Relaxed structures from a DFT study of these cases:
- MoF6 adsorbed on bare Co(0001)
- the reaction MoF6 → MoF5* + F* on bare Co(0001)

They can include metastable forms and reference structures, such as a clean host or a free molecule. Learned potentials proposed many of the starting structures, and made any amorphous part.

A slab (Co64F6Mo, net moment 113.9 μB), relaxed in r2SCAN+rVV10 with the first 32 atoms held:
71
Lattice="9.8533 0 0 -4.9267 8.5332 0 0 0 25" pbc="T T F"
Co 0 1.422 6
Co 2.463 1.422 6
Co 4.927 1.422 6
Co 7.39 1.422 6
Co -1.232 3.556 6
Co 1.232 3.556 6
Co 3.695 3.556 6
Co 6.158 3.556 6
Co -2.463 5.689 6
Co 0 5.689 6
Co 2.463 5.689 6
Co 4.927 5.689 6
Co -3.695 7.822 6
Co -1.232 7.822 6
Co 1.232 7.822 6
Co 3.695 7.822 6
Co 1.232 0.711 8.001
Co 3.695 0.711 8.001
Co 6.158 0.711 8.001
Co 8.622 0.711 8.001
Co 0 2.844 8.001
Co 2.463 2.844 8.001
Co 4.927 2.844 8.001
Co 7.39 2.844 8.001
Co -1.232 4.978 8.001
Co 1.232 4.978 8.001
Co 3.695 4.978 8.001
Co 6.158 4.978 8.001
Co -2.463 7.111 8.001
Co 0 7.111 8.001
Co 2.463 7.111 8.001
Co 4.927 7.111 8.001
Co 7.384 1.431 10.043
Co -1.236 3.558 10.049
Co 6.152 3.559 10.049
Co -2.469 5.693 10.049
Co -0.011 5.689 10.043
Co 4.926 5.689 10.044
Co 0.008 1.419 10.069
Co 4.908 1.419 10.07
Co 1.238 3.551 10.069
Co 3.677 3.551 10.071
Co 2.458 5.694 10.053
Co -3.7 7.84 10.072
Co -1.238 7.839 10.07
Co 1.228 7.824 10.052
Co 3.688 7.824 10.053
Co 2.459 1.425 10.156
Co 6.175 0.711 11.963
Co 8.597 0.711 11.963
Co -0.022 2.857 11.958
Co 4.938 2.857 11.96
Co 7.385 2.851 11.976
Co -1.24 4.979 11.976
Co 1.219 4.999 11.962
Co 3.698 4.998 11.965
Co 6.155 4.98 11.977
Co -2.469 7.095 11.96
Co 0.008 7.096 11.962
Co 2.459 7.113 11.976
Co 4.911 7.098 11.966
Co 1.19 0.693 12.084
Co 3.729 0.691 12.083
Co 2.459 2.889 12.084
F 3.811 0.645 14.099
F 1.167 0.731 14.117
F 2.418 2.892 14.118
Mo 2.506 1.399 15.4
F 3.87 2.322 16.194
F -2.54 8.288 16.192
F 1.24 2.129 16.547

A slab (Co64F6Mo, net moment 114 μB), relaxed in r2SCAN+rVV10 with the first 32 atoms held:
71
Lattice="9.8533 0 0 -4.9267 8.5332 0 0 0 25" pbc="T T F"
Co 0 1.422 6
Co 2.463 1.422 6
Co 4.927 1.422 6
Co 7.39 1.422 6
Co -1.232 3.556 6
Co 1.232 3.556 6
Co 3.695 3.556 6
Co 6.158 3.556 6
Co -2.463 5.689 6
Co 0 5.689 6
Co 2.463 5.689 6
Co 4.927 5.689 6
Co -3.695 7.822 6
Co -1.232 7.822 6
Co 1.232 7.822 6
Co 3.695 7.822 6
Co 1.232 0.711 8.001
Co 3.695 0.711 8.001
Co 6.158 0.711 8.001
Co 8.622 0.711 8.001
Co 0 2.844 8.001
Co 2.463 2.844 8.001
Co 4.927 2.844 8.001
Co 7.39 2.844 8.001
Co -1.232 4.978 8.001
Co 1.232 4.978 8.001
Co 3.695 4.978 8.001
Co 6.158 4.978 8.001
Co -2.463 7.111 8.001
Co 0 7.111 8.001
Co 2.463 7.111 8.001
Co 4.927 7.111 8.001
Co -0.006 1.422 10.047
Co 3.639 3.582 10.047
Co 6.2 3.58 10.045
Co -2.468 5.694 10.049
Co -0.005 5.686 10.029
Co 2.456 5.694 10.046
Co -3.697 7.825 10.036
Co 3.685 7.824 10.036
Co 2.478 1.435 10.101
Co 4.92 1.394 10.054
Co 7.363 1.435 10.1
Co -1.242 3.546 10.067
Co 1.229 3.546 10.066
Co 4.919 5.681 10.088
Co -1.24 7.832 10.073
Co 1.227 7.831 10.073
Co 4.922 2.848 11.805
Co 1.218 0.715 11.963
Co 8.625 0.714 11.961
Co -0.005 2.846 11.97
Co -1.246 4.978 11.958
Co 1.235 4.979 11.956
Co -2.494 7.084 11.959
Co -0.007 7.07 11.959
Co 2.483 7.083 11.956
Co 4.923 7.157 11.957
Co 3.671 0.657 12.082
Co 6.172 0.657 12.08
Co 2.452 2.845 12.109
Co 7.389 2.846 12.108
Co 3.719 4.992 12.059
Co 6.123 4.992 12.058
F 4.918 4.469 13.716
F 3.752 0.684 14.139
F 6.094 0.686 14.137
Mo 4.921 2.262 14.088
F 3.028 2.942 14.061
F 6.813 2.946 14.061
F 4.921 2.899 15.845

A slab (Co64F6Mo, net moment 113.9 μB), relaxed in r2SCAN+rVV10 with the first 32 atoms held:
71
Lattice="9.8533 0 0 -4.9267 8.5332 0 0 0 25" pbc="T T F"
Co 0 1.422 6
Co 2.463 1.422 6
Co 4.927 1.422 6
Co 7.39 1.422 6
Co -1.232 3.556 6
Co 1.232 3.556 6
Co 3.695 3.556 6
Co 6.158 3.556 6
Co -2.463 5.689 6
Co 0 5.689 6
Co 2.463 5.689 6
Co 4.927 5.689 6
Co -3.695 7.822 6
Co -1.232 7.822 6
Co 1.232 7.822 6
Co 3.695 7.822 6
Co 1.232 0.711 8.001
Co 3.695 0.711 8.001
Co 6.158 0.711 8.001
Co 8.622 0.711 8.001
Co 0 2.844 8.001
Co 2.463 2.844 8.001
Co 4.927 2.844 8.001
Co 7.39 2.844 8.001
Co -1.232 4.978 8.001
Co 1.232 4.978 8.001
Co 3.695 4.978 8.001
Co 6.158 4.978 8.001
Co -2.463 7.111 8.001
Co 0 7.111 8.001
Co 2.463 7.111 8.001
Co 4.927 7.111 8.001
Co 3.688 3.555 10.044
Co -2.471 5.692 10.043
Co 0.001 5.69 10.036
Co 2.457 5.692 10.049
Co 4.917 5.689 10.048
Co -1.236 7.82 10.048
Co 3.691 7.83 10.045
Co -0.003 1.428 10.085
Co 2.451 1.425 10.061
Co 4.93 1.418 10.061
Co 7.363 1.434 10.123
Co -1.24 3.544 10.078
Co 1.223 3.55 10.068
Co 6.163 3.556 10.065
Co -3.704 7.832 10.066
Co 1.224 7.844 10.082
Co 1.27 0.688 12.04
Co 3.689 0.712 11.961
Co 8.615 0.679 11.98
Co 4.914 2.838 11.959
Co 0.005 2.891 12.041
Co 2.48 2.853 11.981
Co -1.231 5.006 11.951
Co 1.225 4.976 11.972
Co 3.685 4.974 11.975
Co 6.151 5 11.965
Co -2.469 7.116 11.97
Co -0.011 7.102 11.965
Co 2.474 7.092 11.962
Co 4.927 7.086 11.968
Co 6.154 0.689 12.125
Co 7.374 2.9 12.058
F -0.245 1.452 13.635
F 6.556 0.529 14.061
F 7.532 2.887 14.119
Mo 8.076 1.348 15.172
F 3.801 8.166 15.26
F -0.532 2.294 16.18
F 6.823 1.516 16.507

A slab (Co64F6Mo, net moment 113.9 μB), relaxed in r2SCAN+rVV10 with the first 32 atoms held:
71
Lattice="9.8533 0 0 -4.9267 8.5332 0 0 0 25" pbc="T T F"
Co 0 1.422 6
Co 2.463 1.422 6
Co 4.927 1.422 6
Co 7.39 1.422 6
Co -1.232 3.556 6
Co 1.232 3.556 6
Co 3.695 3.556 6
Co 6.158 3.556 6
Co -2.463 5.689 6
Co 0 5.689 6
Co 2.463 5.689 6
Co 4.927 5.689 6
Co -3.695 7.822 6
Co -1.232 7.822 6
Co 1.232 7.822 6
Co 3.695 7.822 6
Co 1.232 0.711 8.001
Co 3.695 0.711 8.001
Co 6.158 0.711 8.001
Co 8.622 0.711 8.001
Co 0 2.844 8.001
Co 2.463 2.844 8.001
Co 4.927 2.844 8.001
Co 7.39 2.844 8.001
Co -1.232 4.978 8.001
Co 1.232 4.978 8.001
Co 3.695 4.978 8.001
Co 6.158 4.978 8.001
Co -2.463 7.111 8.001
Co 0 7.111 8.001
Co 2.463 7.111 8.001
Co 4.927 7.111 8.001
Co 7.383 1.429 10.045
Co -1.241 3.557 10.045
Co 1.225 3.559 10.049
Co 3.689 3.558 10.049
Co 6.155 3.557 10.046
Co -0.007 5.691 10.049
Co 4.92 5.692 10.049
Co 1.225 7.826 10.048
Co 3.688 7.825 10.048
Co 0.007 1.418 10.065
Co 2.457 1.41 10.108
Co 4.906 1.417 10.069
Co -2.47 5.707 10.067
Co 2.457 5.692 10.057
Co -3.69 7.832 10.11
Co -1.252 7.833 10.109
Co 6.17 0.714 11.962
Co 8.6 0.715 11.961
Co 7.385 2.848 11.975
Co -0.014 2.86 11.962
Co 2.457 2.876 11.967
Co 4.929 2.862 11.963
Co -1.23 4.967 11.963
Co 1.228 4.982 11.975
Co 3.685 4.981 11.975
Co 6.145 4.965 11.963
Co 0.02 7.098 11.966
Co 2.457 7.11 11.974
Co 4.893 7.098 11.968
Co 1.194 0.734 12.076
Co 3.724 0.733 12.08
Co -2.469 7.076 12.077
F 1.158 0.701 14.103
F 3.803 0.773 14.093
F -2.521 7.063 14.104
Mo 2.49 0.023 15.391
F 2.377 1.664 16.191
F -1.08 7.629 16.195
F -3.716 7.827 16.523

A slab (Co64F6Mo, net moment 114 μB), relaxed in r2SCAN+rVV10 with the first 32 atoms held:
71
Lattice="9.8533 0 0 -4.9267 8.5332 0 0 0 25" pbc="T T F"
Co 0 1.422 6
Co 2.463 1.422 6
Co 4.927 1.422 6
Co 7.39 1.422 6
Co -1.232 3.556 6
Co 1.232 3.556 6
Co 3.695 3.556 6
Co 6.158 3.556 6
Co -2.463 5.689 6
Co 0 5.689 6
Co 2.463 5.689 6
Co 4.927 5.689 6
Co -3.695 7.822 6
Co -1.232 7.822 6
Co 1.232 7.822 6
Co 3.695 7.822 6
Co 1.232 0.711 8.001
Co 3.695 0.711 8.001
Co 6.158 0.711 8.001
Co 8.622 0.711 8.001
Co 0 2.844 8.001
Co 2.463 2.844 8.001
Co 4.927 2.844 8.001
Co 7.39 2.844 8.001
Co -1.232 4.978 8.001
Co 1.232 4.978 8.001
Co 3.695 4.978 8.001
Co 6.158 4.978 8.001
Co -2.463 7.111 8.001
Co 0 7.111 8.001
Co 2.463 7.111 8.001
Co 4.927 7.111 8.001
Co 4.92 1.434 10.04
Co -1.231 3.556 10.049
Co 3.687 3.559 10.047
Co 6.154 3.563 10.045
Co -0.002 5.694 10.047
Co 2.462 5.69 10.037
Co 1.223 7.828 10.043
Co -0.018 1.42 10.15
Co 2.444 1.415 10.071
Co 7.396 1.422 10.064
Co 1.212 3.555 10.07
Co -2.472 5.703 10.059
Co 4.926 5.701 10.059
Co -3.701 7.828 10.1
Co -1.244 7.827 10.063
Co 3.7 7.837 10.079
Co 2.437 7.098 11.95
Co 3.726 0.721 11.966
Co 6.133 0.706 11.958
Co 2.492 2.868 11.959
Co 4.927 2.853 11.973
Co 7.388 2.857 11.962
Co -1.234 4.977 11.96
Co 1.23 4.999 11.961
Co 3.694 4.991 11.966
Co 6.164 4.96 11.969
Co -2.435 7.096 12.04
Co -0.016 7.112 11.97
Co 4.889 7.084 12.024
Co 8.543 0.69 12.08
Co 1.279 0.773 12.102
Co 0.003 2.885 12.072
F -3.879 7.792 13.69
F 0.823 2.03 13.815
F 8.674 0.564 14.121
Mo 0.405 0.571 15.266
F 2.215 0.695 15.554
F 4.734 7.686 16.292
F -0.227 1.8 16.502

A slab (Co64F6Mo, net moment 113.9 μB), relaxed in r2SCAN+rVV10 with the first 32 atoms held:
71
Lattice="9.8533 0 0 -4.9267 8.5332 0 0 0 25" pbc="T T F"
Co 0 1.422 6
Co 2.463 1.422 6
Co 4.927 1.422 6
Co 7.39 1.422 6
Co -1.232 3.556 6
Co 1.232 3.556 6
Co 3.695 3.556 6
Co 6.158 3.556 6
Co -2.463 5.689 6
Co 0 5.689 6
Co 2.463 5.689 6
Co 4.927 5.689 6
Co -3.695 7.822 6
Co -1.232 7.822 6
Co 1.232 7.822 6
Co 3.695 7.822 6
Co 1.232 0.711 8.001
Co 3.695 0.711 8.001
Co 6.158 0.711 8.001
Co 8.622 0.711 8.001
Co 0 2.844 8.001
Co 2.463 2.844 8.001
Co 4.927 2.844 8.001
Co 7.39 2.844 8.001
Co -1.232 4.978 8.001
Co 1.232 4.978 8.001
Co 3.695 4.978 8.001
Co 6.158 4.978 8.001
Co -2.463 7.111 8.001
Co 0 7.111 8.001
Co 2.463 7.111 8.001
Co 4.927 7.111 8.001
Co 4.92 1.43 10.045
Co -1.238 3.56 10.049
Co 1.226 3.56 10.049
Co 3.692 3.558 10.045
Co 6.149 3.559 10.045
Co -2.47 5.693 10.048
Co 2.458 5.693 10.049
Co -1.238 7.827 10.049
Co 1.225 7.827 10.049
Co -0.006 1.413 10.11
Co 2.444 1.419 10.067
Co 7.397 1.419 10.065
Co -0.006 5.694 10.057
Co 4.92 5.709 10.069
Co -3.715 7.834 10.109
Co 3.702 7.834 10.108
Co 3.705 0.715 11.963
Co 6.137 0.715 11.962
Co 4.921 2.847 11.975
Co -0.005 2.88 11.969
Co 2.467 2.862 11.963
Co 7.375 2.862 11.961
Co -1.234 4.985 11.974
Co 1.224 4.984 11.975
Co 3.681 4.967 11.963
Co 6.161 4.967 11.962
Co -2.443 7.101 11.966
Co -0.005 7.112 11.975
Co 2.432 7.101 11.967
Co 1.26 0.733 12.077
Co 8.583 0.734 12.075
Co 4.921 7.076 12.081
F 1.245 0.781 14.106
F 8.594 0.788 14.102
F 4.921 6.994 14.092
Mo 4.917 8.503 15.392
F -3.462 7.782 16.203
F 3.436 7.782 16.189
F -0.01 1.446 16.521

A slab (Co64F6Mo, net moment 114.9 μB), relaxed in r2SCAN+rVV10 with the first 32 atoms held:
71
Lattice="9.8533 0 0 -4.9267 8.5332 0 0 0 25" pbc="T T F"
Co 0 1.422 6
Co 2.463 1.422 6
Co 4.927 1.422 6
Co 7.39 1.422 6
Co -1.232 3.556 6
Co 1.232 3.556 6
Co 3.695 3.556 6
Co 6.158 3.556 6
Co -2.463 5.689 6
Co 0 5.689 6
Co 2.463 5.689 6
Co 4.927 5.689 6
Co -3.695 7.822 6
Co -1.232 7.822 6
Co 1.232 7.822 6
Co 3.695 7.822 6
Co 1.232 0.711 8.001
Co 3.695 0.711 8.001
Co 6.158 0.711 8.001
Co 8.622 0.711 8.001
Co 0 2.844 8.001
Co 2.463 2.844 8.001
Co 4.927 2.844 8.001
Co 7.39 2.844 8.001
Co -1.232 4.978 8.001
Co 1.232 4.978 8.001
Co 3.695 4.978 8.001
Co 6.158 4.978 8.001
Co -2.463 7.111 8.001
Co 0 7.111 8.001
Co 2.463 7.111 8.001
Co 4.927 7.111 8.001
Co -0.026 1.427 10.027
Co 6.158 3.551 10.045
Co -0.006 5.689 10.027
Co 2.455 5.697 10.035
Co 1.232 7.839 10.045
Co 2.479 1.443 10.093
Co 4.924 1.419 10.081
Co 7.385 1.425 10.083
Co 1.245 3.546 10.064
Co -1.244 3.552 10.057
Co 3.679 3.555 10.057
Co -2.467 5.702 10.064
Co 4.919 5.704 10.051
Co -3.699 7.798 10.094
Co -1.262 7.838 10.076
Co 3.706 7.827 10.09
Co 1.196 0.736 11.94
Co 0.011 2.867 11.946
Co 6.134 4.973 11.948
Co 0.02 7.092 11.931
Co 2.455 7.078 11.949
Co 6.137 0.682 12.028
Co 8.66 0.705 12.042
Co 4.896 2.885 11.951
Co 7.375 2.902 12.04
Co -1.22 4.966 11.953
Co 1.219 4.984 11.951
Co 3.69 4.987 11.953
Co 3.743 0.699 12.056
Co 2.447 2.873 12.134
Co -2.434 7.064 12.064
Co 4.893 7.105 12.114
F 7.378 1.417 13.435
F 5.069 7.692 14.039
Mo 1.757 0.428 14.108
F 3.702 0.65 14.127
F 2.106 2.439 14.074
F -2.445 7.148 14.14
F 0.616 1.088 15.4

A slab (Co64F6Mo, net moment 114.3 μB), relaxed in r2SCAN+rVV10 with the first 32 atoms held:
71
Lattice="9.8533 0 0 -4.9267 8.5332 0 0 0 25" pbc="T T F"
Co 0 1.422 6
Co 2.463 1.422 6
Co 4.927 1.422 6
Co 7.39 1.422 6
Co -1.232 3.556 6
Co 1.232 3.556 6
Co 3.695 3.556 6
Co 6.158 3.556 6
Co -2.463 5.689 6
Co 0 5.689 6
Co 2.463 5.689 6
Co 4.927 5.689 6
Co -3.695 7.822 6
Co -1.232 7.822 6
Co 1.232 7.822 6
Co 3.695 7.822 6
Co 1.232 0.711 8.001
Co 3.695 0.711 8.001
Co 6.158 0.711 8.001
Co 8.622 0.711 8.001
Co 0 2.844 8.001
Co 2.463 2.844 8.001
Co 4.927 2.844 8.001
Co 7.39 2.844 8.001
Co -1.232 4.978 8.001
Co 1.232 4.978 8.001
Co 3.695 4.978 8.001
Co 6.158 4.978 8.001
Co -2.463 7.111 8.001
Co 0 7.111 8.001
Co 2.463 7.111 8.001
Co 4.927 7.111 8.001
Co 2.462 1.428 10.039
Co 4.909 1.421 10.046
Co 3.679 3.552 10.046
Co 6.154 3.56 10.022
Co -0.007 5.692 10.03
Co 2.452 5.688 10.025
Co 1.219 7.824 10.025
Co -0.025 1.444 10.108
Co 7.388 1.422 10.059
Co 1.206 3.536 10.09
Co -1.227 3.555 10.063
Co -2.468 5.705 10.064
Co 4.919 5.698 10.059
Co -3.695 7.8 10.109
Co -1.267 7.82 10.09
Co 3.707 7.836 10.091
Co 6.13 0.707 11.94
Co 4.957 2.868 11.942
Co 3.672 4.964 11.942
Co 2.407 7.084 11.932
Co 1.186 0.693 11.956
Co 3.748 0.701 12.014
Co 2.476 2.903 12.014
Co 7.383 2.87 11.953
Co -1.227 4.986 11.958
Co 1.213 4.974 11.952
Co 6.171 4.968 11.955
Co -0.017 7.105 11.95
Co 8.538 0.69 12.084
Co 4.862 7.058 12.082
Co -0.026 2.864 12.174
Co -2.464 7.088 12.174
F 2.627 1.521 13.421
F 0.216 2.23 14.073
F -2.894 7.613 14.074
Mo 0.323 0.192 14.212
F 8.259 0.518 14.154
F 4.572 6.904 14.154
F 1.127 0.657 15.814
